Relaxed structures: Pbcn MgNb2O6(100) on Pbcn CaNb2O6(100)

1 cell of MgNb2O6(100) on 1 of CaNb2O6(100), with [001] along [001]; the film is strained by +3.8% and +0.9% in the plane and −2.2% along its normal. The learned potential PET-MAD placed the film on the substrate, for up to three pairs of terminations. DFT then relaxed up to 6 Å on each side of the interface, with the rest of the substrate held and the rest of the film rigid, and the same atoms of each slab alone.

The interface (6 Ca, 6 Mg, 24 Nb and 72 O atoms), relaxed in r2SCAN+rVV10:
108
Lattice="5.2063 0 0 0 5.7365 0 0 0 56" pbc="T T F"
Ca 3.979 4.185 6.919
O 3.167 2.338 7.704
O 0.584 3.453 7.841
O 5.064 0.3 7.909
O 2.55 5.35 8.007
Nb 3.648 1.117 8.897
Nb 1.05 4.713 9.008
O 1.937 0.835 10.09
O 4.553 4.96 10.141
O 4.552 2.091 10.317
O 1.954 3.67 10.364
Nb 1.037 1.801 11.507
Nb 3.646 3.944 11.511
O 2.544 2.479 12.498
O 5.147 3.258 12.498
O 0.49 0.541 12.651
O 3.093 5.195 12.651
Ca 3.905 1.287 13.979
Ca 1.302 4.449 13.979
O 2.113 0.541 15.308
O 4.716 5.195 15.308
O 0.059 2.479 15.46
O 2.663 3.258 15.46
Nb 1.562 1.794 16.452
Nb 4.165 3.942 16.452
O 3.25 2.077 17.616
O 0.647 3.659 17.616
O 0.647 0.791 17.834
O 3.25 4.945 17.834
Nb 4.165 1.074 18.998
Nb 1.562 4.662 18.998
O 2.663 0.39 19.989
O 0.059 5.347 19.989
O 4.716 2.327 20.141
O 2.113 3.41 20.141
Ca 1.302 1.581 21.47
Ca 3.905 4.156 21.47
O 3.093 2.327 22.799
O 0.49 3.41 22.799
O 5.147 0.39 22.951
O 2.544 5.347 22.951
Nb 1.039 4.668 23.932
Nb 3.647 1.083 23.952
O 1.946 0.792 25.119
O 4.546 4.952 25.08
O 4.586 2.096 25.293
O 1.968 3.64 25.322
Nb 1.087 1.857 26.496
Nb 3.664 3.928 26.465
O 0.082 3.43 27.326
O 2.702 2.359 27.46
O 3.071 5.2 27.59
O 0.308 0.746 27.671
Mg 3.8 1.045 28.83
Ca 1.2 4.664 28.835
O 2.087 0.755 29.994
O 4.524 5.188 30.066
O 4.905 2.357 30.206
O 2.321 3.425 30.339
Nb 1.302 1.856 31.174
Nb 3.933 3.93 31.208
O 0.448 3.638 32.336
O 3.044 2.103 32.365
O 0.419 0.747 32.518
O 3.019 4.998 32.553
Nb 3.905 1.021 33.7
Nb 1.309 4.731 33.727
O 2.243 0.603 34.607
O 4.848 5.13 34.605
O 4.713 2.187 34.82
O 2.114 3.543 34.822
Mg 1.28 1.939 35.914
Mg 3.886 3.793 35.913
O 3.054 2.188 37.008
O 0.45 3.545 37.007
O 0.32 0.607 37.222
O 2.923 5.128 37.221
Nb 3.869 1.018 38.116
Nb 1.267 4.714 38.115
O 2.134 0.745 39.284
O 4.737 4.986 39.281
O 4.737 2.119 39.465
O 2.135 3.612 39.461
Nb 1.264 1.845 40.632
Nb 3.87 3.887 40.629
O 2.921 2.26 41.526
O 0.319 3.473 41.526
O 0.449 0.678 41.741
O 3.054 5.053 41.741
Mg 3.882 0.926 42.833
Mg 1.281 4.807 42.834
O 2.111 0.673 43.928
O 4.713 5.059 43.926
O 4.847 2.264 44.138
O 2.243 3.471 44.139
Nb 1.305 1.851 45.034
Nb 3.914 3.865 45.028
O 3.009 2.095 46.203
O 0.423 3.614 46.232
O 0.467 0.802 46.398
O 3.087 4.881 46.469
Nb 3.915 0.992 47.523
Nb 1.362 4.562 47.652
O 2.419 0.382 48.548
O 5.172 5.432 48.587
O 4.472 2.231 48.669
O 1.82 3.279 48.789
Mg 1.015 1.558 49.087

The strained slab of Pbcn MgNb2O6(100) alone (6 Mg, 12 Nb and 36 O atoms), relaxed in r2SCAN+rVV10:
54
Lattice="5.2063 0 0 0 5.7365 0 0 0 33.6" pbc="T T F"
Mg 3.631 1.311 7.082
O 4.434 5.326 7.398
O 1.878 0.638 7.505
O 5.032 2.488 7.621
O 2.571 3.18 7.589
Nb 3.973 4.04 8.531
Nb 1.319 1.873 8.656
O 0.485 3.713 9.709
O 3.07 2.068 9.775
O 3.021 4.989 9.945
O 0.403 0.767 9.97
Nb 3.913 1.012 11.14
Nb 1.319 4.736 11.145
O 2.244 0.603 12.033
O 4.849 5.13 12.031
O 4.714 2.187 12.247
O 2.115 3.543 12.248
Mg 1.282 1.939 13.341
Mg 3.888 3.794 13.339
O 3.056 2.188 14.434
O 0.451 3.545 14.433
O 0.322 0.607 14.649
O 2.924 5.128 14.647
Nb 3.87 1.019 15.543
Nb 1.268 4.714 15.541
O 2.135 0.746 16.71
O 4.739 4.986 16.707
O 4.739 2.119 16.892
O 2.137 3.612 16.887
Nb 1.266 1.846 18.058
Nb 3.872 3.887 18.056
O 2.922 2.261 18.952
O 0.321 3.473 18.952
O 0.45 0.678 19.168
O 3.056 5.053 19.168
Mg 3.883 0.926 20.259
Mg 1.282 4.807 20.26
O 2.112 0.673 21.354
O 4.714 5.06 21.353
O 4.849 2.264 21.564
O 2.245 3.471 21.565
Nb 1.306 1.852 22.46
Nb 3.916 3.865 22.454
O 3.011 2.095 23.629
O 0.424 3.615 23.658
O 0.468 0.802 23.824
O 3.088 4.881 23.895
Nb 3.917 0.993 24.949
Nb 1.364 4.562 25.078
O 2.42 0.382 25.974
O 5.173 5.433 26.014
O 4.474 2.232 26.095
O 1.821 3.279 26.215
Mg 1.016 1.558 26.513
